Relaxed structures from a DFT study of Be on Ru's site at the top of the slip by 1/3[-12-10] on (10-10) in Ru (P63/mmc)

They can include metastable forms and reference structures, such as a clean host or a free molecule. Learned potentials proposed many of the starting structures, and made any amorphous part.

A guest at one site (BeRu143), relaxed in r2SCAN with the slip held:
144
Lattice="5.4086 -8.5252 0 5.4086 8.5252 0 0.2704 0 21.2724" pbc="T T T"
Ru 5.407 -5.328 0.718
Ru 2.705 -1.066 0.716
Ru 5.41 -1.065 0.718
Ru 8.113 -1.064 0.721
Ru 2.705 3.198 0.716
Ru 5.41 3.197 0.718
Ru 8.113 3.195 0.721
Ru 5.407 7.46 0.718
Ru 4.057 -3.198 1.499
Ru 6.76 -3.196 1.499
Ru 1.348 1.066 1.495
Ru 4.06 1.066 1.497
Ru 6.761 1.066 1.502
Ru 9.466 1.066 1.504
Ru 4.057 5.329 1.499
Ru 6.76 5.327 1.499
Ru 4.059 -5.329 3.058
Ru 6.761 -5.326 3.051
Ru 1.352 -1.067 3.051
Ru 4.056 -1.068 3.052
Ru 6.758 -1.064 3.058
Ru 9.468 -1.065 3.058
Ru 4.056 3.199 3.052
Ru 6.758 3.196 3.058
Ru 2.705 -3.196 3.836
Ru 5.408 -3.197 3.842
Ru 8.113 -3.198 3.836
Ru 2.703 1.066 3.829
Ru 8.112 1.066 3.847
Ru 5.408 5.328 3.842
Ru 5.416 -7.46 3.856
Ru 5.402 1.066 3.855
Ru 5.411 -5.331 5.415
Ru 2.703 -1.062 5.396
Ru 5.408 -1.062 5.418
Ru 8.113 -1.076 5.416
Ru 2.703 3.193 5.396
Ru 5.408 3.194 5.418
Ru 8.113 3.207 5.416
Ru 5.411 7.462 5.415
Ru 4.06 -3.197 6.209
Ru 6.759 -3.193 6.209
Ru 1.37 1.066 6.197
Ru 4.041 1.066 6.174
Ru 6.752 1.066 6.226
Ru 9.467 1.066 6.218
Ru 4.06 5.329 6.209
Ru 6.759 5.324 6.209
Ru 4.065 -5.327 7.682
Ru 6.801 -5.312 7.676
Ru 1.392 -1.082 7.676
Ru 4.011 -1.07 7.683
Ru 6.758 -1.063 7.684
Ru 9.473 -1.067 7.682
Ru 4.011 3.201 7.683
Ru 6.758 3.194 7.684
Be 2.711 1.066 8.453
Ru 5.447 -7.46 8.58
Ru 2.709 -3.222 8.575
Ru 5.413 -3.183 8.577
Ru 8.117 -3.172 8.575
Ru 5.339 1.066 8.593
Ru 8.12 1.066 8.578
Ru 5.413 5.314 8.577
Ru 4.316 -5.339 10.231
Ru 7.018 -5.332 10.194
Ru 1.609 -1.062 10.194
Ru 4.348 -1.098 10.23
Ru 7.033 -1.076 10.24
Ru 9.725 -1.055 10.231
Ru 4.348 3.229 10.23
Ru 7.033 3.207 10.24
Ru 2.989 1.066 11.014
Ru 5.674 -7.46 11.125
Ru 2.971 -3.201 11.125
Ru 5.68 -3.214 11.123
Ru 8.38 -3.192 11.125
Ru 5.686 1.066 11.119
Ru 8.373 1.066 11.129
Ru 5.68 5.345 11.123
Ru 5.676 -5.333 12.604
Ru 2.975 -1.066 12.566
Ru 5.683 -1.07 12.597
Ru 8.381 -1.066 12.6
Ru 2.975 3.197 12.566
Ru 5.683 3.201 12.597
Ru 8.381 3.198 12.6
Ru 5.676 7.464 12.604
Ru 4.325 -3.194 13.391
Ru 7.035 -3.204 13.391
Ru 1.628 1.066 13.362
Ru 4.32 1.066 13.358
Ru 7.03 1.066 13.395
Ru 9.734 1.066 13.391
Ru 4.325 5.325 13.391
Ru 7.035 5.335 13.391
Ru 4.327 -5.329 14.961
Ru 7.034 -5.332 14.956
Ru 1.626 -1.062 14.956
Ru 4.324 -1.062 14.954
Ru 7.031 -1.066 14.963
Ru 9.736 -1.065 14.961
Ru 4.324 3.194 14.954
Ru 7.031 3.197 14.963
Ru 5.683 -7.46 15.737
Ru 2.975 -3.195 15.744
Ru 5.679 -3.196 15.743
Ru 8.384 -3.198 15.744
Ru 2.974 1.066 15.74
Ru 5.675 1.066 15.736
Ru 8.382 1.066 15.747
Ru 5.679 5.327 15.743
Ru 5.678 -5.328 17.297
Ru 2.975 -1.065 17.298
Ru 5.679 -1.065 17.296
Ru 8.383 -1.066 17.301
Ru 2.975 3.197 17.298
Ru 5.679 3.197 17.296
Ru 8.383 3.197 17.301
Ru 5.678 7.46 17.297
Ru 4.327 -3.197 18.081
Ru 7.031 -3.197 18.082
Ru 1.623 1.066 18.078
Ru 4.327 1.066 18.079
Ru 7.03 1.066 18.081
Ru 9.736 1.066 18.082
Ru 4.327 5.328 18.081
Ru 7.031 5.328 18.082
Ru 4.328 -5.329 19.647
Ru 7.032 -5.329 19.647
Ru 1.623 -1.065 19.647
Ru 4.326 -1.066 19.646
Ru 7.03 -1.065 19.647
Ru 9.736 -1.065 19.647
Ru 4.326 3.197 19.646
Ru 7.03 3.196 19.647
Ru 5.681 -7.46 20.424
Ru 2.975 -3.197 20.423
Ru 5.679 -3.197 20.423
Ru 8.384 -3.197 20.423
Ru 2.975 1.066 20.422
Ru 5.677 1.066 20.424
Ru 8.383 1.066 20.422
Ru 5.679 5.328 20.423

A guest at one site (BeRu143), relaxed in r2SCAN with the slip held:
144
Lattice="5.4086 -8.5252 0 5.4086 8.5252 0 0.2704 0 21.2724" pbc="T T T"
Ru 5.408 -5.328 0.717
Ru 2.705 -1.067 0.719
Ru 5.408 -1.064 0.718
Ru 8.113 -1.064 0.719
Ru 2.705 3.197 0.718
Ru 5.408 3.197 0.72
Ru 8.113 3.197 0.722
Ru 5.408 7.458 0.718
Ru 4.056 -3.199 1.505
Ru 6.761 -3.197 1.5
Ru 1.352 1.065 1.5
Ru 4.057 1.067 1.504
Ru 6.76 1.067 1.503
Ru 9.464 1.068 1.505
Ru 4.057 5.327 1.504
Ru 6.76 5.327 1.503
Ru 4.069 -5.328 3.075
Ru 6.76 -5.328 3.06
Ru 1.353 -1.064 3.056
Ru 4.056 -1.066 3.059
Ru 6.762 -1.067 3.056
Ru 9.465 -1.066 3.059
Ru 4.043 3.197 3.075
Ru 6.76 3.197 3.054
Ru 5.412 -7.459 3.839
Ru 2.705 -3.197 3.839
Ru 5.412 -3.197 3.839
Ru 8.109 -3.196 3.84
Ru 2.701 1.064 3.84
Ru 5.408 1.066 3.84
Ru 8.113 1.066 3.839
Ru 5.408 5.328 3.84
Ru 5.404 -5.328 5.415
Ru 2.705 -1.068 5.414
Ru 5.408 -1.068 5.409
Ru 8.114 -1.063 5.414
Ru 2.713 3.197 5.404
Ru 5.409 3.197 5.423
Ru 8.108 3.197 5.413
Ru 5.408 7.462 5.409
Ru 4.06 -3.198 6.207
Ru 6.76 -3.206 6.232
Ru 1.352 1.075 6.232
Ru 4.055 1.064 6.205
Ru 6.759 1.057 6.209
Ru 9.468 1.067 6.207
Ru 4.055 5.33 6.205
Ru 6.759 5.337 6.209
Ru 4.067 -5.328 7.674
Be 6.767 -5.328 7.656
Ru 4.075 -1.065 7.681
Ru 6.755 -1.083 7.687
Ru 9.483 -1.066 7.681
Ru 1.346 -1.048 7.687
Ru 4.01 3.197 7.683
Ru 6.765 3.197 7.674
Ru 8.119 -3.162 8.543
Ru 2.711 1.031 8.543
Ru 5.414 -7.412 8.566
Ru 2.702 -3.184 8.563
Ru 5.414 -3.244 8.566
Ru 5.399 1.075 8.568
Ru 8.11 1.053 8.563
Ru 5.399 5.319 8.568
Ru 7.01 -5.328 10.14
Ru 4.327 -5.328 10.227
Ru 1.625 -1.083 10.23
Ru 4.33 -1.089 10.223
Ru 7.034 -1.048 10.23
Ru 9.738 -1.042 10.223
Ru 4.337 3.197 10.229
Ru 7.031 3.197 10.228
Ru 5.685 -7.458 11.109
Ru 2.973 -3.2 11.123
Ru 5.685 -3.198 11.109
Ru 8.381 -3.197 11.097
Ru 2.972 1.066 11.097
Ru 5.676 1.069 11.121
Ru 8.382 1.069 11.123
Ru 5.676 5.325 11.121
Ru 5.681 -5.328 12.581
Ru 2.975 -1.064 12.588
Ru 5.682 -1.067 12.59
Ru 8.384 -1.067 12.588
Ru 2.965 3.197 12.554
Ru 5.68 3.197 12.596
Ru 8.384 3.197 12.593
Ru 5.682 7.461 12.59
Ru 4.328 -3.195 13.385
Ru 7.034 -3.2 13.384
Ru 1.625 1.069 13.384
Ru 4.323 1.067 13.38
Ru 7.031 1.063 13.39
Ru 9.736 1.064 13.385
Ru 4.323 5.327 13.38
Ru 7.031 5.33 13.39
Ru 4.331 -5.328 14.956
Ru 7.031 -5.328 14.958
Ru 1.623 -1.065 14.959
Ru 4.327 -1.065 14.958
Ru 7.032 -1.066 14.959
Ru 9.736 -1.067 14.958
Ru 4.321 3.197 14.953
Ru 7.032 3.197 14.961
Ru 5.68 -7.46 15.742
Ru 2.977 -3.197 15.744
Ru 5.68 -3.197 15.742
Ru 8.382 -3.198 15.742
Ru 2.973 1.067 15.742
Ru 5.677 1.067 15.743
Ru 8.385 1.066 15.744
Ru 5.677 5.327 15.743
Ru 5.679 -5.328 17.296
Ru 2.974 -1.066 17.298
Ru 5.68 -1.065 17.298
Ru 8.383 -1.065 17.298
Ru 2.975 3.197 17.296
Ru 5.678 3.197 17.298
Ru 8.383 3.197 17.299
Ru 5.68 7.459 17.298
Ru 4.327 -3.197 18.081
Ru 7.031 -3.196 18.08
Ru 1.623 1.065 18.08
Ru 4.327 1.066 18.081
Ru 7.031 1.066 18.079
Ru 9.735 1.066 18.081
Ru 4.327 5.328 18.081
Ru 7.031 5.327 18.079
Ru 7.031 -5.328 19.648
Ru 1.623 -1.067 19.646
Ru 4.327 -1.066 19.649
Ru 7.031 -1.064 19.646
Ru 9.736 -1.066 19.649
Ru 4.324 3.197 19.65
Ru 7.031 3.197 19.647
Ru 4.331 -5.328 19.65
Ru 5.68 -7.461 20.423
Ru 2.976 -3.198 20.425
Ru 5.68 -3.196 20.423
Ru 8.382 -3.196 20.423
Ru 2.974 1.065 20.423
Ru 5.678 1.067 20.426
Ru 8.385 1.067 20.425
Ru 5.678 5.327 20.426

A guest at one site (BeRu143), relaxed in r2SCAN with the slip held:
144
Lattice="5.4086 -8.5252 0 5.4086 8.5252 0 0.2704 0 21.2724" pbc="T T T"
Ru 5.409 -5.327 0.719
Ru 2.704 -1.067 0.719
Ru 5.406 -1.064 0.72
Ru 8.116 -1.064 0.721
Ru 2.704 3.198 0.719
Ru 5.406 3.195 0.72
Ru 8.116 3.196 0.721
Ru 5.409 7.459 0.719
Ru 4.057 -3.197 1.5
Ru 6.76 -3.201 1.502
Ru 1.352 1.066 1.5
Ru 4.049 1.066 1.518
Ru 6.761 1.066 1.506
Ru 9.473 1.066 1.518
Ru 4.057 5.328 1.5
Ru 6.76 5.332 1.502
Ru 4.055 -5.329 3.053
Ru 6.76 -5.334 3.054
Ru 1.352 -1.06 3.054
Ru 4.059 -1.065 3.053
Ru 6.761 -1.072 3.055
Ru 9.463 -1.065 3.053
Ru 4.059 3.197 3.053
Ru 6.761 3.204 3.055
Ru 5.414 -7.46 3.842
Ru 2.706 -3.197 3.836
Ru 5.406 -3.196 3.837
Ru 8.115 -3.197 3.836
Ru 2.698 1.066 3.841
Ru 5.407 1.066 3.843
Ru 8.115 1.066 3.843
Ru 5.406 5.328 3.837
Ru 5.421 -5.332 5.417
Ru 2.693 -1.065 5.417
Ru 5.409 -1.069 5.41
Ru 8.111 -1.069 5.409
Ru 2.693 3.196 5.417
Ru 5.409 3.2 5.41
Ru 8.111 3.2 5.409
Ru 5.421 7.463 5.417
Be 1.36 1.066 6.116
Ru 4.054 -3.198 6.2
Ru 6.759 -3.214 6.199
Ru 4.058 1.066 6.213
Ru 6.761 1.066 6.211
Ru 9.463 1.066 6.216
Ru 4.054 5.329 6.2
Ru 6.759 5.346 6.199
Ru 6.762 -5.35 7.645
Ru 1.353 -1.044 7.645
Ru 4.054 -5.325 7.674
Ru 4.055 -1.069 7.673
Ru 6.763 -1.077 7.679
Ru 9.463 -1.069 7.674
Ru 4.055 3.201 7.673
Ru 6.763 3.208 7.679
Ru 5.476 -7.46 8.538
Ru 2.656 1.066 8.535
Ru 2.695 -3.183 8.563
Ru 5.405 -3.205 8.559
Ru 8.103 -3.211 8.563
Ru 5.416 1.066 8.572
Ru 8.111 1.066 8.574
Ru 5.405 5.336 8.559
Ru 7.033 -5.354 10.225
Ru 4.318 -5.304 10.228
Ru 4.333 -1.089 10.231
Ru 7.032 -1.054 10.231
Ru 9.727 -1.09 10.228
Ru 1.624 -1.04 10.225
Ru 4.333 3.22 10.231
Ru 7.032 3.185 10.231
Ru 5.652 -7.46 11.108
Ru 2.968 -3.201 11.119
Ru 5.689 -3.197 11.119
Ru 8.376 -3.193 11.119
Ru 2.997 1.066 11.085
Ru 5.673 1.066 11.122
Ru 8.388 1.066 11.121
Ru 5.689 5.328 11.119
Ru 5.677 -5.33 12.587
Ru 2.976 -1.063 12.582
Ru 5.678 -1.065 12.597
Ru 8.384 -1.065 12.6
Ru 2.976 3.195 12.582
Ru 5.678 3.196 12.597
Ru 8.384 3.196 12.6
Ru 5.677 7.461 12.587
Ru 4.328 -3.197 13.388
Ru 7.032 -3.198 13.391
Ru 1.621 1.066 13.367
Ru 4.327 1.066 13.392
Ru 7.03 1.066 13.389
Ru 9.734 1.066 13.395
Ru 4.328 5.328 13.388
Ru 7.032 5.33 13.391
Ru 4.327 -5.328 14.963
Ru 7.031 -5.33 14.958
Ru 1.623 -1.064 14.958
Ru 4.327 -1.066 14.962
Ru 7.031 -1.067 14.964
Ru 9.735 -1.066 14.963
Ru 4.327 3.197 14.962
Ru 7.031 3.198 14.964
Ru 5.68 -7.46 15.742
Ru 2.975 -3.196 15.746
Ru 5.679 -3.197 15.746
Ru 8.383 -3.198 15.746
Ru 2.974 1.066 15.743
Ru 5.678 1.066 15.744
Ru 8.383 1.066 15.746
Ru 5.679 5.329 15.746
Ru 5.679 -5.329 17.299
Ru 2.974 -1.065 17.3
Ru 5.678 -1.065 17.301
Ru 8.384 -1.066 17.301
Ru 2.974 3.197 17.3
Ru 5.678 3.197 17.301
Ru 8.384 3.197 17.301
Ru 5.679 7.46 17.299
Ru 4.327 -3.197 18.083
Ru 7.031 -3.198 18.081
Ru 1.622 1.066 18.081
Ru 4.325 1.066 18.083
Ru 7.031 1.066 18.084
Ru 9.738 1.066 18.083
Ru 4.327 5.328 18.083
Ru 7.031 5.329 18.081
Ru 4.327 -5.329 19.649
Ru 7.031 -5.328 19.648
Ru 1.623 -1.066 19.648
Ru 4.327 -1.065 19.649
Ru 7.031 -1.065 19.649
Ru 9.736 -1.065 19.649
Ru 4.327 3.196 19.649
Ru 7.031 3.197 19.649
Ru 5.679 -7.46 20.424
Ru 2.975 -3.198 20.423
Ru 5.679 -3.197 20.423
Ru 8.383 -3.196 20.423
Ru 2.974 1.066 20.424
Ru 5.68 1.066 20.425
Ru 8.382 1.066 20.426
Ru 5.679 5.328 20.423

A guest at one site (BeRu143), relaxed in r2SCAN with the slip held:
144
Lattice="5.4086 -8.5252 0 5.4086 8.5252 0 0.2704 0 21.2724" pbc="T T T"
Ru 5.412 -5.328 0.709
Ru 2.704 -1.053 0.716
Ru 5.409 -1.066 0.715
Ru 8.113 -1.078 0.716
Be 2.704 3.197 0.715
Ru 5.405 3.197 0.709
Ru 8.113 3.197 0.715
Ru 5.409 7.46 0.715
Ru 4.054 -3.196 1.496
Ru 6.781 -3.196 1.485
Ru 1.372 1.065 1.485
Ru 4.036 1.065 1.484
Ru 6.763 1.065 1.496
Ru 9.462 1.065 1.496
Ru 4.036 5.329 1.484
Ru 6.763 5.329 1.496
Ru 4.053 -5.328 3.048
Ru 6.773 -5.328 3.038
Ru 1.352 -1.067 3.046
Ru 4.056 -1.067 3.046
Ru 6.761 -1.064 3.046
Ru 9.465 -1.065 3.046
Ru 4.044 3.197 3.037
Ru 6.764 3.197 3.048
Ru 5.406 -7.458 3.829
Ru 2.704 -3.187 3.831
Ru 5.406 -3.198 3.829
Ru 8.113 -3.203 3.828
Ru 2.704 1.072 3.828
Ru 5.411 1.067 3.829
Ru 8.113 1.056 3.831
Ru 5.411 5.327 3.829
Ru 5.42 -5.328 5.383
Ru 2.704 -1.061 5.402
Ru 5.409 -1.066 5.402
Ru 8.113 -1.07 5.402
Ru 2.704 3.197 5.405
Ru 5.397 3.197 5.384
Ru 8.113 3.197 5.396
Ru 5.409 7.459 5.402
Ru 4.06 -3.197 6.198
Ru 6.76 -3.197 6.199
Ru 1.351 1.066 6.199
Ru 4.057 1.066 6.199
Ru 6.758 1.066 6.198
Ru 9.468 1.066 6.198
Ru 4.057 5.328 6.199
Ru 6.758 5.328 6.198
Ru 4.058 -5.328 7.668
Ru 6.76 -5.328 7.671
Ru 1.352 -1.066 7.673
Ru 4.056 -1.066 7.673
Ru 6.76 -1.065 7.673
Ru 9.465 -1.065 7.673
Ru 4.057 3.197 7.671
Ru 6.76 3.197 7.668
Ru 5.408 -7.457 8.561
Ru 2.705 -3.2 8.561
Ru 5.408 -3.199 8.561
Ru 8.113 -3.196 8.564
Ru 2.704 1.065 8.564
Ru 5.409 1.069 8.562
Ru 8.113 1.068 8.561
Ru 5.409 5.325 8.562
Ru 4.328 -5.328 10.23
Ru 7.029 -5.328 10.23
Ru 1.623 -1.065 10.232
Ru 4.328 -1.066 10.231
Ru 7.031 -1.066 10.232
Ru 9.736 -1.065 10.231
Ru 4.328 3.197 10.23
Ru 7.029 3.197 10.23
Ru 5.678 -7.46 11.121
Ru 2.974 -3.197 11.119
Ru 5.678 -3.197 11.121
Ru 8.384 -3.198 11.121
Ru 2.975 1.067 11.121
Ru 5.68 1.066 11.121
Ru 8.383 1.066 11.119
Ru 5.68 5.328 11.121
Ru 5.68 -5.328 12.596
Ru 2.975 -1.065 12.595
Ru 5.679 -1.066 12.596
Ru 8.384 -1.066 12.595
Ru 2.975 3.197 12.596
Ru 5.678 3.197 12.597
Ru 8.383 3.197 12.597
Ru 5.679 7.46 12.596
Ru 4.327 -3.198 13.392
Ru 7.032 -3.196 13.39
Ru 1.623 1.065 13.39
Ru 4.327 1.065 13.391
Ru 7.031 1.066 13.392
Ru 9.736 1.066 13.392
Ru 4.327 5.329 13.391
Ru 7.031 5.328 13.392
Ru 4.327 -5.328 14.967
Ru 7.033 -5.328 14.966
Ru 1.622 -1.067 14.965
Ru 4.327 -1.067 14.965
Ru 7.031 -1.064 14.965
Ru 9.736 -1.064 14.965
Ru 4.324 3.197 14.966
Ru 7.032 3.197 14.966
Ru 2.975 -3.199 15.749
Ru 8.383 -3.196 15.747
Ru 2.975 1.065 15.747
Ru 8.383 1.067 15.749
Ru 5.679 -7.457 15.753
Ru 5.679 -3.199 15.753
Ru 5.679 1.068 15.753
Ru 5.679 5.326 15.753
Ru 5.689 -5.328 17.325
Ru 2.975 -1.063 17.3
Ru 5.679 -1.066 17.304
Ru 8.383 -1.068 17.3
Ru 2.975 3.197 17.302
Ru 5.669 3.197 17.325
Ru 8.383 3.197 17.298
Ru 5.679 7.46 17.304
Ru 4.328 -3.196 18.084
Ru 7.034 -3.198 18.084
Ru 1.625 1.067 18.084
Ru 4.324 1.066 18.083
Ru 7.03 1.064 18.084
Ru 9.736 1.064 18.084
Ru 4.324 5.328 18.083
Ru 7.03 5.33 18.084
Ru 4.326 -5.328 19.649
Ru 1.623 -1.067 19.649
Ru 4.327 -1.067 19.649
Ru 7.031 -1.064 19.649
Ru 9.735 -1.064 19.649
Ru 7.032 3.197 19.649
Ru 7.027 -5.328 19.662
Ru 4.331 3.197 19.661
Ru 5.678 -7.464 20.426
Ru 2.975 -3.192 20.423
Ru 5.678 -3.192 20.426
Ru 8.383 -3.198 20.449
Ru 2.975 1.066 20.449
Ru 5.679 1.061 20.426
Ru 8.383 1.061 20.423
Ru 5.679 5.333 20.426

A guest at one site (BeRu143), relaxed in r2SCAN with the slip held:
144
Lattice="5.4086 -8.5252 0 5.4086 8.5252 0 0.2704 0 21.2724" pbc="T T T"
Ru 5.417 -5.328 0.708
Ru 2.706 -1.065 0.711
Ru 5.407 -1.067 0.711
Ru 8.114 -1.066 0.711
Ru 2.695 3.197 0.707
Ru 5.411 3.197 0.712
Ru 8.11 3.197 0.712
Ru 5.407 7.461 0.711
Ru 4.054 -3.198 1.493
Ru 6.761 -3.202 1.491
Ru 1.352 1.071 1.491
Ru 4.059 1.066 1.493
Ru 6.76 1.056 1.495
Ru 9.463 1.066 1.493
Ru 4.059 5.328 1.493
Ru 6.76 5.338 1.495
Ru 4.067 -5.328 3.028
Ru 6.761 -5.328 3.049
Ru 1.352 -1.06 3.046
Ru 4.057 -1.066 3.047
Ru 6.761 -1.071 3.046
Ru 9.465 -1.065 3.047
Ru 4.045 3.197 3.027
Ru 6.761 3.197 3.044
Ru 5.408 -7.46 3.83
Ru 2.707 -3.198 3.828
Ru 5.408 -3.196 3.83
Ru 8.113 -3.196 3.83
Ru 2.705 1.065 3.83
Ru 5.406 1.067 3.828
Ru 8.116 1.067 3.828
Ru 5.406 5.327 3.828
Ru 5.407 -5.328 5.405
Ru 2.704 -1.066 5.404
Ru 5.408 -1.065 5.405
Ru 8.113 -1.065 5.404
Ru 2.706 3.197 5.405
Ru 5.411 3.197 5.402
Ru 8.11 3.197 5.403
Ru 5.408 7.459 5.405
Ru 4.056 -3.197 6.2
Ru 6.761 -3.196 6.2
Ru 1.352 1.065 6.2
Ru 4.056 1.066 6.2
Ru 6.761 1.066 6.197
Ru 9.465 1.066 6.2
Ru 4.056 5.328 6.2
Ru 6.761 5.328 6.197
Ru 4.056 -5.328 7.674
Ru 6.761 -5.328 7.673
Ru 1.353 -1.065 7.675
Ru 4.056 -1.065 7.675
Ru 6.761 -1.067 7.675
Ru 9.465 -1.066 7.675
Ru 4.057 3.197 7.673
Ru 6.76 3.197 7.673
Ru 5.409 -7.459 8.564
Ru 2.704 -3.198 8.564
Ru 5.409 -3.197 8.564
Ru 8.112 -3.198 8.565
Ru 2.703 1.067 8.565
Ru 5.409 1.066 8.565
Ru 8.113 1.066 8.564
Ru 5.409 5.328 8.565
Ru 4.328 -5.328 10.234
Ru 7.031 -5.328 10.234
Ru 1.622 -1.066 10.232
Ru 4.327 -1.066 10.233
Ru 7.031 -1.065 10.232
Ru 9.735 -1.065 10.233
Ru 4.327 3.197 10.234
Ru 7.032 3.197 10.233
Ru 5.678 -7.46 11.122
Ru 2.976 -3.198 11.123
Ru 5.678 -3.196 11.122
Ru 8.384 -3.196 11.122
Ru 2.976 1.065 11.122
Ru 5.678 1.066 11.123
Ru 8.384 1.066 11.123
Ru 5.678 5.328 11.123
Ru 5.681 -5.328 12.597
Ru 2.975 -1.066 12.596
Ru 5.678 -1.065 12.597
Ru 8.384 -1.065 12.596
Ru 2.972 3.197 12.597
Ru 5.683 3.197 12.598
Ru 8.379 3.197 12.599
Ru 5.678 7.459 12.597
Ru 4.326 -3.2 13.396
Ru 7.031 -3.196 13.391
Ru 1.623 1.065 13.391
Ru 4.327 1.069 13.397
Ru 7.031 1.066 13.393
Ru 9.735 1.068 13.396
Ru 4.327 5.325 13.397
Ru 7.031 5.328 13.393
Ru 4.338 -5.328 14.987
Ru 7.031 -5.328 14.966
Ru 1.623 -1.064 14.964
Ru 4.327 -1.065 14.966
Ru 7.031 -1.068 14.964
Ru 9.735 -1.066 14.966
Ru 4.316 3.197 14.987
Ru 7.031 3.197 14.96
Ru 5.681 -7.459 15.749
Ru 2.975 -3.196 15.749
Ru 5.681 -3.197 15.749
Ru 8.381 -3.197 15.749
Ru 2.972 1.066 15.749
Ru 5.679 1.064 15.749
Ru 8.384 1.064 15.749
Ru 5.679 5.33 15.749
Ru 5.675 -5.328 17.314
Ru 2.976 -1.068 17.302
Ru 5.678 -1.064 17.302
Ru 8.384 -1.064 17.302
Ru 2.978 3.197 17.314
Ru 5.68 3.197 17.302
Ru 8.382 3.197 17.302
Ru 5.678 7.458 17.302
Ru 4.326 -3.192 18.084
Ru 7.031 -3.195 18.105
Ru 1.623 1.064 18.105
Ru 4.328 1.061 18.084
Ru 7.031 1.06 18.083
Ru 9.735 1.061 18.084
Ru 4.328 5.333 18.084
Ru 7.031 5.334 18.083
Ru 4.33 -5.328 19.639
Be 7.032 -5.328 19.638
Ru 1.623 -1.051 19.647
Ru 4.327 -1.066 19.647
Ru 7.031 -1.08 19.647
Ru 9.735 -1.066 19.647
Ru 4.324 3.197 19.639
Ru 7.031 3.197 19.646
Ru 5.699 -7.456 20.41
Ru 2.972 -3.195 20.421
Ru 5.699 -3.201 20.41
Ru 8.363 -3.2 20.41
Ru 2.955 1.069 20.41
Ru 5.682 1.064 20.421
Ru 8.38 1.064 20.421
Ru 5.682 5.33 20.421
